Relaxed structures from a DFT study of a free-standing (100) film of 6 cation layers cut from monoclinic (P21/c) HfO2; with 1 HF taken up on each face per 27 Å² cell

They can include metastable forms, forms that only their symmetry keeps from distorting, and reference structures, such as a clean host or a free molecule. Many lattices were held, and may come from another functional. Learned potentials proposed many of the starting structures, and made any amorphous part.

A film (2 F, 2 H, 12 Hf and 24 O atoms), relaxed in r2SCAN+rVV10:
40
Lattice="5.1829 0 0 0 5.2489 0 0 0 29.5" pbc="T T F"
F 4.245 2.996 6.98
H 2.513 3.382 6.992
O 1.846 3.834 7.538
O 1.182 1.225 7.575
Hf 0.306 2.757 8.466
Hf 2.369 0.227 8.74
O 3.915 1.478 9.4
O 3.973 4.113 9.474
O 1.273 4.204 9.966
O 1.382 1.568 10.087
Hf 2.863 2.893 10.846
Hf 4.991 0.243 10.852
O 4.384 2.024 11.861
O 3.42 4.671 11.869
O 0.827 0.181 12.625
O 1.799 2.829 12.608
Hf 0.247 1.978 13.626
Hf 2.395 4.601 13.639
O 3.865 0.651 14.481
O 3.957 3.27 14.478
O 1.366 0.759 15.022
O 1.274 3.378 15.02
Hf 2.839 2.051 15.874
Hf 4.987 4.677 15.862
O 4.392 1.202 16.891
O 3.419 3.849 16.875
O 1.794 2.006 17.638
O 0.828 4.608 17.633
Hf 2.401 3.789 18.648
Hf 0.272 1.139 18.654
O 3.974 2.463 19.413
O 3.866 5.076 19.534
O 1.383 5.168 20.027
O 1.324 2.554 20.099
Hf 4.961 3.806 20.759
Hf 2.898 1.276 21.034
O 3.774 2.809 21.924
O 4.439 0.199 21.961
H 5.105 0.653 22.507
F 1.652 1.051 22.52

A film (2 F, 2 H, 12 Hf and 24 O atoms), relaxed in r2SCAN+rVV10:
40
Lattice="5.1829 0 0 0 5.2489 0 0 0 29.6" pbc="T T F"
H 2.369 2.236 7.003
F 4.146 2.672 7.06
O 1.721 1.768 7.556
O 1.187 4.375 7.609
Hf 0.235 2.932 8.513
Hf 2.292 0.203 8.809
O 3.843 1.507 9.544
O 3.849 4.154 9.46
O 1.248 1.562 10.027
O 1.221 4.188 10.146
Hf 4.919 0.271 10.927
Hf 2.788 2.865 10.905
O 3.385 4.627 11.926
O 4.314 2.016 11.966
O 0.797 0.195 12.685
O 1.743 2.802 12.67
Hf 0.195 1.963 13.708
Hf 2.344 4.581 13.697
O 3.812 0.629 14.548
O 3.902 3.253 14.557
O 1.315 0.737 15.098
O 1.223 3.364 15.082
Hf 2.784 2.032 15.946
Hf 4.932 4.658 15.933
O 4.337 1.182 16.961
O 3.366 3.828 16.95
O 1.736 1.988 17.708
O 0.773 4.587 17.704
Hf 0.218 1.118 18.726
Hf 2.346 3.768 18.72
O 3.92 2.441 19.485
O 3.811 5.055 19.606
O 1.329 5.147 20.099
O 1.269 2.532 20.171
Hf 4.907 3.785 20.831
Hf 2.844 1.255 21.106
O 4.389 0.181 22.031
O 3.718 2.79 21.995
H 5.053 0.632 22.581
F 1.604 1.025 22.597
